Relaxed structures: Fm-3m MgO(100) on Pn-3m Cu2O(110)

6 cells of MgO(100) on 2 of Cu2O(110), with [001] along [001]; the film is strained by +1.3% and −4.5% in the plane and +1.2% along its normal. The learned potential PET-MAD placed the film on the substrate, for up to three pairs of terminations. DFT then relaxed up to 6 Å on each side of the interface, with the rest of the substrate held and the rest of the film rigid, and the same atoms of each slab alone.

The interface (64 Cu, 54 Mg and 86 O atoms), relaxed in r2SCAN+rVV10:
204
Lattice="4.2398 0 0 0 11.9919 0 0 0 56" pbc="T T F"
Cu 1.817 3.002 7.337
Cu 1.817 8.998 7.337
O 2.245 0.005 8.02
O 0.049 3.002 7.99
O 2.245 6.001 8.02
O 0.049 8.998 7.99
Cu 3.363 1.411 8.148
Cu 3.363 7.407 8.148
Cu 3.365 4.595 8.153
Cu 3.365 10.591 8.153
Cu 1.143 0.005 9.466
Cu 1.143 6.001 9.466
Cu 0.923 2.997 9.653
Cu 0.923 8.993 9.653
O 0.05 0.005 10.966
Cu 3.24 1.518 11.01
O 2.153 3.004 11.033
Cu 3.244 4.486 11.004
O 0.05 6.001 10.966
Cu 3.24 7.514 11.01
O 2.153 9 11.033
Cu 3.244 10.482 11.004
Cu 1.06 0 12.489
Cu 1.06 2.998 12.489
Cu 1.06 5.996 12.489
Cu 1.06 8.994 12.489
O 2.12 0 13.988
Cu 3.18 1.499 13.988
O 0 2.998 13.988
Cu 3.18 4.497 13.988
O 2.12 5.996 13.988
Cu 3.18 7.495 13.988
O 0 8.994 13.988
Cu 3.18 10.493 13.988
Cu 1.06 0 15.486
Cu 1.06 2.998 15.486
Cu 1.06 5.996 15.486
Cu 1.06 8.994 15.486
O 0 0 16.985
Cu 3.18 1.499 16.985
O 2.12 2.998 16.985
Cu 3.18 4.497 16.985
O 0 5.996 16.985
Cu 3.18 7.495 16.985
O 2.12 8.994 16.985
Cu 3.18 10.493 16.985
Cu 1.06 0 18.484
Cu 1.06 2.998 18.484
Cu 1.06 5.996 18.484
Cu 1.06 8.994 18.484
O 2.12 0 19.983
Cu 3.18 1.499 19.983
O 0 2.998 19.983
Cu 3.18 4.497 19.983
O 2.12 5.996 19.983
Cu 3.18 7.495 19.983
O 0 8.994 19.983
Cu 3.18 10.493 19.983
Cu 1.06 0 21.482
Cu 1.06 2.998 21.482
Cu 1.06 5.996 21.482
Cu 1.06 8.994 21.482
O 0 0 22.981
Cu 3.18 1.499 22.981
O 2.12 2.998 22.981
Cu 3.18 4.497 22.981
O 0 5.996 22.981
Cu 3.18 7.495 22.981
O 2.12 8.994 22.981
Cu 3.18 10.493 22.981
Cu 1.06 0 24.48
Cu 1.06 2.998 24.48
Cu 1.06 5.996 24.48
Cu 1.06 8.994 24.48
Cu 3.18 7.457 25.801
Cu 3.18 10.539 25.8
O 2.229 0.12 25.874
O 2.229 5.883 25.875
O 4.172 8.998 25.933
Cu 3.352 1.582 25.982
Cu 3.352 4.421 25.983
O 0.276 3.001 26.161
Cu 0.959 6.045 27.195
Cu 0.96 11.95 27.196
Cu 0.62 8.995 27.643
Cu 1.268 2.998 27.765
O 3.788 6.24 28.364
O 3.789 11.747 28.363
Cu 3.093 1.421 28.728
Cu 3.094 4.574 28.728
Cu 2.618 7.657 28.693
Cu 2.619 10.331 28.694
O 2.376 2.998 29.299
O 1.451 8.995 29.309
Cu 0.551 6.669 29.832
Cu 0.552 11.323 29.832
Mg 2.909 3.001 31.418
Mg 0.905 8.996 31.539
O 0.884 6.975 31.658
O 0.884 11.018 31.658
O 2.958 0.994 31.77
Mg 0.839 1.077 31.822
O 0.8 3.001 31.779
Mg 0.839 4.924 31.822
O 2.958 5.007 31.77
Mg 2.964 6.991 31.805
O 3.022 8.997 31.768
Mg 2.964 11.002 31.805
O 0.869 8.997 33.843
O 0.845 0.98 33.888
Mg 2.964 1.036 33.872
Mg 0.834 3.001 33.872
O 2.954 3.001 33.943
O 0.845 5.021 33.888
Mg 2.965 4.966 33.872
Mg 0.854 7.009 33.916
O 2.975 6.994 33.87
Mg 2.988 8.997 33.853
Mg 0.854 10.984 33.916
O 2.975 10.999 33.87
Mg 0.849 1.008 36.01
O 2.968 0.992 36.015
O 0.845 3.001 36.018
Mg 2.965 3.001 36.006
Mg 0.848 4.994 36.01
O 2.968 5.009 36.015
O 0.853 7.004 36.004
Mg 2.972 6.996 36.01
Mg 0.857 8.997 36.01
O 2.976 8.997 35.996
O 0.853 10.99 36.004
Mg 2.972 10.998 36.01
O 0.851 1.002 38.131
Mg 2.971 1.002 38.131
Mg 0.851 3.001 38.131
O 2.971 3.001 38.131
O 0.851 5 38.131
Mg 2.971 5 38.131
Mg 0.851 6.998 38.131
O 2.971 6.998 38.131
O 0.851 8.997 38.131
Mg 2.971 8.997 38.131
Mg 0.851 10.995 38.131
O 2.971 10.995 38.131
Mg 0.851 1.002 40.249
O 2.971 1.002 40.249
O 0.851 3.001 40.249
Mg 2.971 3.001 40.249
Mg 0.851 5 40.249
O 2.971 5 40.249
O 0.851 6.998 40.249
Mg 2.971 6.998 40.249
Mg 0.851 8.997 40.249
O 2.971 8.997 40.249
O 0.851 10.995 40.249
Mg 2.971 10.995 40.249
O 0.851 1.002 42.367
Mg 2.971 1.002 42.367
Mg 0.851 3.001 42.367
O 2.971 3.001 42.367
O 0.851 5 42.367
Mg 2.971 5 42.367
Mg 0.851 6.998 42.367
O 2.971 6.998 42.367
O 0.851 8.997 42.367
Mg 2.971 8.997 42.367
Mg 0.851 10.995 42.367
O 2.971 10.995 42.367
Mg 0.848 1.001 44.488
O 2.969 1.001 44.469
O 0.849 2.999 44.469
Mg 2.968 2.999 44.488
Mg 0.848 4.998 44.488
O 2.969 4.998 44.469
O 0.849 6.997 44.469
Mg 2.968 6.997 44.488
Mg 0.848 8.995 44.488
O 2.969 8.995 44.469
O 0.849 10.994 44.469
Mg 2.968 10.994 44.488
O 0.849 1 46.583
Mg 2.971 0.999 46.602
Mg 0.851 2.998 46.602
O 2.969 2.998 46.583
O 0.849 4.997 46.583
Mg 2.971 4.997 46.602
Mg 0.851 6.995 46.602
O 2.969 6.995 46.583
O 0.849 8.994 46.583
Mg 2.971 8.994 46.602
Mg 0.851 10.992 46.602
O 2.969 10.993 46.583
Mg 0.85 0.999 48.711
O 2.97 0.999 48.724
O 0.85 2.998 48.724
Mg 2.97 2.997 48.711
Mg 0.85 4.996 48.711
O 2.97 4.996 48.724
O 0.85 6.995 48.724
Mg 2.97 6.995 48.711
Mg 0.85 8.993 48.711
O 2.97 8.994 48.724
O 0.85 10.992 48.724
Mg 2.97 10.992 48.711

The strained slab of Fm-3m MgO(100) alone (54 Mg and 54 O atoms), relaxed in r2SCAN+rVV10:
108
Lattice="4.2398 0 0 0 11.9919 0 0 0 30.24" pbc="T T F"
Mg 0.854 1.005 6.648
O 2.974 1.005 6.609
O 0.854 3.003 6.609
Mg 2.974 3.003 6.648
Mg 0.854 5.002 6.648
O 2.974 5.002 6.609
O 0.854 7.001 6.609
Mg 2.974 7.001 6.648
Mg 0.854 8.999 6.648
O 2.974 8.999 6.609
O 0.854 10.998 6.609
Mg 2.974 10.998 6.648
O 0.854 1.005 8.758
Mg 2.974 1.005 8.752
Mg 0.854 3.003 8.752
O 2.974 3.003 8.758
O 0.854 5.002 8.758
Mg 2.974 5.002 8.752
Mg 0.854 7.001 8.752
O 2.974 7.001 8.758
O 0.854 8.999 8.758
Mg 2.974 8.999 8.752
Mg 0.854 10.998 8.752
O 2.974 10.998 8.758
Mg 0.854 1.005 10.879
O 2.974 1.005 10.879
O 0.854 3.004 10.879
Mg 2.974 3.004 10.879
Mg 0.854 5.002 10.879
O 2.974 5.002 10.879
O 0.854 7.001 10.879
Mg 2.974 7.001 10.879
Mg 0.854 8.999 10.879
O 2.974 8.999 10.879
O 0.854 10.998 10.879
Mg 2.974 10.998 10.879
O 0.854 1.005 13.002
Mg 2.974 1.005 13.002
Mg 0.854 3.004 13.002
O 2.974 3.004 13.002
O 0.854 5.002 13.002
Mg 2.974 5.002 13.002
Mg 0.854 7.001 13.002
O 2.974 7.001 13.002
O 0.854 9 13.002
Mg 2.974 9 13.002
Mg 0.854 10.998 13.002
O 2.974 10.998 13.002
Mg 0.854 1.005 15.12
O 2.974 1.005 15.12
O 0.854 3.004 15.12
Mg 2.974 3.004 15.12
Mg 0.854 5.002 15.12
O 2.974 5.002 15.12
O 0.854 7.001 15.12
Mg 2.974 7.001 15.12
Mg 0.854 9 15.12
O 2.974 9 15.12
O 0.854 10.998 15.12
Mg 2.974 10.998 15.12
O 0.854 1.005 17.238
Mg 2.974 1.005 17.238
Mg 0.854 3.004 17.238
O 2.974 3.004 17.238
O 0.854 5.002 17.238
Mg 2.974 5.002 17.238
Mg 0.854 7.001 17.238
O 2.974 7.001 17.238
O 0.854 9 17.238
Mg 2.974 9 17.238
Mg 0.854 10.998 17.238
O 2.974 10.998 17.238
O 2.973 1.004 19.34
O 0.853 3.002 19.34
O 2.973 5.001 19.34
O 0.853 7 19.34
O 2.973 8.998 19.34
O 0.853 10.997 19.34
Mg 0.852 1.003 19.359
Mg 2.972 3.002 19.359
Mg 0.852 5.001 19.359
Mg 2.972 6.999 19.359
Mg 0.852 8.998 19.359
Mg 2.972 10.997 19.359
O 0.852 1.002 21.454
Mg 2.974 1.002 21.473
Mg 0.855 3.001 21.473
O 2.972 3.001 21.454
O 0.852 5 21.454
Mg 2.974 4.999 21.473
Mg 0.855 6.998 21.473
O 2.972 6.998 21.454
O 0.852 8.997 21.454
Mg 2.974 8.997 21.473
Mg 0.855 10.995 21.473
O 2.972 10.996 21.454
Mg 0.854 1.002 23.582
O 2.973 1.002 23.595
O 0.853 3.001 23.595
Mg 2.974 3 23.582
Mg 0.854 4.999 23.582
O 2.973 4.999 23.595
O 0.853 6.998 23.595
Mg 2.974 6.997 23.582
Mg 0.854 8.996 23.582
O 2.973 8.996 23.595
O 0.853 10.995 23.595
Mg 2.974 10.995 23.582
